Relaxed structures: Fm-3m Ag(100) on P63mc CdSe(10-10)

15 cells of Ag(100) on 4 of CdSe(10-10), with [011] along [1-210]; the film is strained by +0.0% and −2.3% in the plane and +1.7% along its normal. The learned potential PET-MAD placed the film on the substrate, for up to three pairs of terminations. DFT then relaxed up to 6 Å on each side of the interface, with the rest of the substrate held and the rest of the film rigid, and the same atoms of each slab alone.

The interface (Ag90Cd48Se48), relaxed in r2SCAN+rVV10:
186
Lattice="8.6569 0 0 0 14.0974 0 0 0 46.08" pbc="T T F"
Se 2.163 4.154 6.62
Se 6.492 4.154 6.62
Se 2.163 11.203 6.62
Se 6.492 11.203 6.62
Cd 2.167 6.536 7.457
Cd 6.496 6.536 7.457
Cd 2.167 13.584 7.457
Cd 6.496 13.584 7.457
Cd 0 3.524 7.968
Cd 4.329 3.524 7.968
Cd 0 10.572 7.968
Cd 4.329 10.572 7.968
Se 0.001 0.805 8.088
Se 4.329 0.805 8.088
Se 0.001 7.853 8.088
Se 4.329 7.853 8.088
Se -0.001 4.354 10.522
Se 4.328 4.354 10.522
Se -0.001 11.402 10.522
Se 4.328 11.402 10.522
Cd 0.001 7.003 10.608
Cd 4.329 7.003 10.608
Cd 0.001 14.052 10.608
Cd 4.329 14.052 10.608
Se 2.164 0.87 11.8
Se 6.493 0.87 11.8
Cd 2.164 3.523 11.8
Cd 6.493 3.523 11.8
Se 2.164 7.919 11.8
Se 6.493 7.919 11.8
Cd 2.164 10.571 11.8
Cd 6.493 10.571 11.8
Se 2.164 4.394 14.299
Se 6.493 4.394 14.299
Cd 2.164 7.047 14.299
Cd 6.493 7.047 14.299
Se 2.164 11.443 14.299
Se 6.493 11.443 14.299
Cd 2.164 14.096 14.299
Cd 6.493 14.096 14.299
Se 0 0.87 15.549
Se 4.329 0.87 15.549
Cd 0 3.523 15.549
Cd 4.329 3.523 15.549
Se 0 7.919 15.549
Se 4.329 7.919 15.549
Cd 0 10.571 15.549
Cd 4.329 10.571 15.549
Se 0 4.394 18.047
Se 4.329 4.394 18.047
Cd 0 7.047 18.047
Cd 4.329 7.047 18.047
Se 0 11.443 18.047
Se 4.329 11.443 18.047
Cd 0 14.096 18.047
Cd 4.329 14.096 18.047
Se 2.164 0.87 19.297
Se 6.493 0.87 19.297
Cd 2.164 3.523 19.297
Cd 6.493 3.523 19.297
Se 2.164 7.919 19.297
Se 6.493 7.919 19.297
Cd 2.164 10.571 19.297
Cd 6.493 10.571 19.297
Se 2.164 4.394 21.796
Se 6.493 4.394 21.796
Cd 2.164 7.047 21.796
Cd 6.493 7.047 21.796
Se 2.164 11.443 21.796
Se 6.493 11.443 21.796
Cd 2.164 14.096 21.796
Cd 6.493 14.096 21.796
Se 4.332 0.926 22.982
Se 8.652 0.931 22.977
Cd 4.333 10.49 22.984
Cd 8.652 10.489 22.984
Cd 4.333 3.582 23.068
Cd 8.652 3.587 23.074
Se 4.333 7.858 23.068
Se 8.651 7.856 23.069
Se 4.38 11.452 25.44
Se 8.584 11.456 25.438
Cd 4.36 14.085 25.421
Cd 8.613 14.089 25.415
Se 8.62 4.347 25.61
Se 4.36 4.352 25.601
Cd 4.329 7.025 25.62
Cd 8.639 7.019 25.62
Se 2.154 8.101 26.647
Se 2.157 0.651 26.723
Cd 2.151 10.871 26.719
Cd 2.167 3.391 26.775
Se 6.485 8.035 26.833
Se 6.489 0.68 26.875
Cd 6.483 3.456 27.017
Cd 6.482 10.868 26.957
Ag 2.131 12.997 28.983
Ag 5.032 13.042 29.049
Ag 7.883 13.043 29.039
Ag 5.004 1.797 29.124
Ag 7.936 1.802 29.127
Ag 4.992 4.613 29.136
Ag 7.929 4.618 29.147
Ag 5.001 7.429 29.102
Ag 7.937 7.431 29.107
Ag 2.141 1.814 29.174
Ag 2.131 4.632 29.236
Ag 2.14 7.399 29.164
Ag 4.988 10.269 29.22
Ag 7.966 10.271 29.221
Ag 2.148 10.215 29.323
Ag 0.687 0.361 31.139
Ag 3.59 0.362 31.141
Ag 6.467 0.373 31.164
Ag 0.685 3.175 31.204
Ag 3.591 3.176 31.202
Ag 6.464 3.195 31.175
Ag 0.673 6.037 31.207
Ag 3.6 6.035 31.204
Ag 6.462 6.029 31.178
Ag 0.678 8.811 31.243
Ag 3.611 8.809 31.242
Ag 6.472 8.828 31.206
Ag 0.698 11.705 31.194
Ag 3.585 11.703 31.196
Ag 6.471 11.683 31.186
Ag 2.138 4.603 33.249
Ag 2.139 1.773 33.251
Ag 5.032 1.783 33.254
Ag 7.903 1.783 33.254
Ag 5.027 4.602 33.251
Ag 7.904 4.602 33.25
Ag 2.141 7.422 33.283
Ag 5.041 7.421 33.285
Ag 7.896 7.422 33.285
Ag 2.142 10.256 33.253
Ag 5.031 10.259 33.255
Ag 7.91 10.26 33.255
Ag 2.14 13.082 33.257
Ag 5.03 13.075 33.257
Ag 7.907 13.075 33.257
Ag 0.697 0.379 35.315
Ag 3.583 0.379 35.315
Ag 6.468 0.379 35.315
Ag 0.697 3.198 35.315
Ag 3.583 3.198 35.315
Ag 6.468 3.198 35.315
Ag 0.697 6.017 35.315
Ag 3.583 6.017 35.315
Ag 6.468 6.017 35.315
Ag 0.697 8.837 35.315
Ag 3.583 8.837 35.315
Ag 6.468 8.837 35.315
Ag 0.697 11.656 35.315
Ag 3.583 11.656 35.315
Ag 6.468 11.656 35.315
Ag 2.137 1.783 37.397
Ag 5.023 1.783 37.397
Ag 7.908 1.783 37.397
Ag 2.137 4.603 37.397
Ag 5.023 4.603 37.397
Ag 7.908 4.603 37.397
Ag 2.137 7.422 37.397
Ag 5.023 7.422 37.397
Ag 7.908 7.422 37.397
Ag 2.137 10.242 37.397
Ag 5.023 10.242 37.397
Ag 7.908 10.242 37.397
Ag 2.137 13.061 37.397
Ag 5.023 13.061 37.397
Ag 7.908 13.061 37.397
Ag 0.693 0.375 39.44
Ag 3.579 0.375 39.44
Ag 6.465 0.375 39.44
Ag 0.693 3.195 39.44
Ag 3.579 3.195 39.44
Ag 6.465 3.195 39.44
Ag 0.693 6.014 39.44
Ag 3.579 6.014 39.44
Ag 6.465 6.014 39.44
Ag 0.693 8.834 39.44
Ag 3.579 8.834 39.44
Ag 6.465 8.834 39.44
Ag 0.693 11.653 39.44
Ag 3.579 11.653 39.44
Ag 6.465 11.653 39.44

The strained slab of Fm-3m Ag(100) alone (Ag90), relaxed in r2SCAN+rVV10:
90
Lattice="8.6569 0 0 0 14.0974 0 0 0 24" pbc="T T F"
Ag 2.139 1.786 6.892
Ag 5.024 1.786 6.892
Ag 7.91 1.786 6.892
Ag 2.139 4.606 6.892
Ag 5.024 4.606 6.892
Ag 7.91 4.606 6.892
Ag 2.139 7.425 6.892
Ag 5.024 7.425 6.892
Ag 7.91 7.425 6.892
Ag 2.139 10.245 6.892
Ag 5.024 10.245 6.892
Ag 7.91 10.245 6.892
Ag 2.139 13.064 6.892
Ag 5.024 13.064 6.892
Ag 7.91 13.064 6.892
Ag 0.696 0.376 8.914
Ag 3.582 0.376 8.914
Ag 6.468 0.376 8.914
Ag 0.696 3.196 8.914
Ag 3.582 3.196 8.914
Ag 6.468 3.196 8.914
Ag 0.696 6.015 8.914
Ag 3.582 6.015 8.914
Ag 6.468 6.015 8.914
Ag 0.696 8.835 8.914
Ag 3.582 8.835 8.914
Ag 6.468 8.835 8.914
Ag 0.696 11.654 8.914
Ag 3.582 11.654 8.914
Ag 6.468 11.654 8.914
Ag 2.139 1.786 10.983
Ag 5.025 1.786 10.983
Ag 7.911 1.786 10.983
Ag 2.139 4.606 10.983
Ag 5.025 4.606 10.983
Ag 7.911 4.606 10.983
Ag 2.139 7.425 10.983
Ag 5.025 7.425 10.983
Ag 7.911 7.425 10.983
Ag 2.139 10.245 10.983
Ag 5.025 10.245 10.983
Ag 7.911 10.245 10.983
Ag 2.139 13.064 10.983
Ag 5.025 13.064 10.983
Ag 7.911 13.064 10.983
Ag 0.697 0.377 13.038
Ag 3.583 0.377 13.038
Ag 6.468 0.377 13.038
Ag 0.697 3.196 13.038
Ag 3.583 3.196 13.038
Ag 6.468 3.196 13.038
Ag 0.697 6.016 13.038
Ag 3.583 6.016 13.038
Ag 6.468 6.016 13.038
Ag 0.697 8.835 13.038
Ag 3.583 8.835 13.038
Ag 6.468 8.835 13.038
Ag 0.697 11.655 13.038
Ag 3.583 11.655 13.038
Ag 6.468 11.655 13.038
Ag 2.137 1.781 15.119
Ag 5.023 1.781 15.119
Ag 7.908 1.781 15.119
Ag 2.137 4.601 15.119
Ag 5.023 4.601 15.119
Ag 7.908 4.601 15.119
Ag 2.137 7.42 15.119
Ag 5.023 7.42 15.119
Ag 7.908 7.42 15.119
Ag 2.137 10.24 15.119
Ag 5.023 10.24 15.119
Ag 7.908 10.24 15.119
Ag 2.137 13.059 15.119
Ag 5.023 13.059 15.119
Ag 7.908 13.059 15.119
Ag 0.693 0.373 17.163
Ag 3.579 0.373 17.163
Ag 6.465 0.373 17.163
Ag 0.693 3.193 17.163
Ag 3.579 3.193 17.163
Ag 6.465 3.193 17.163
Ag 0.693 6.012 17.163
Ag 3.579 6.012 17.163
Ag 6.465 6.012 17.163
Ag 0.693 8.832 17.163
Ag 3.579 8.832 17.163
Ag 6.465 8.832 17.163
Ag 0.693 11.651 17.163
Ag 3.579 11.651 17.163
Ag 6.465 11.651 17.163
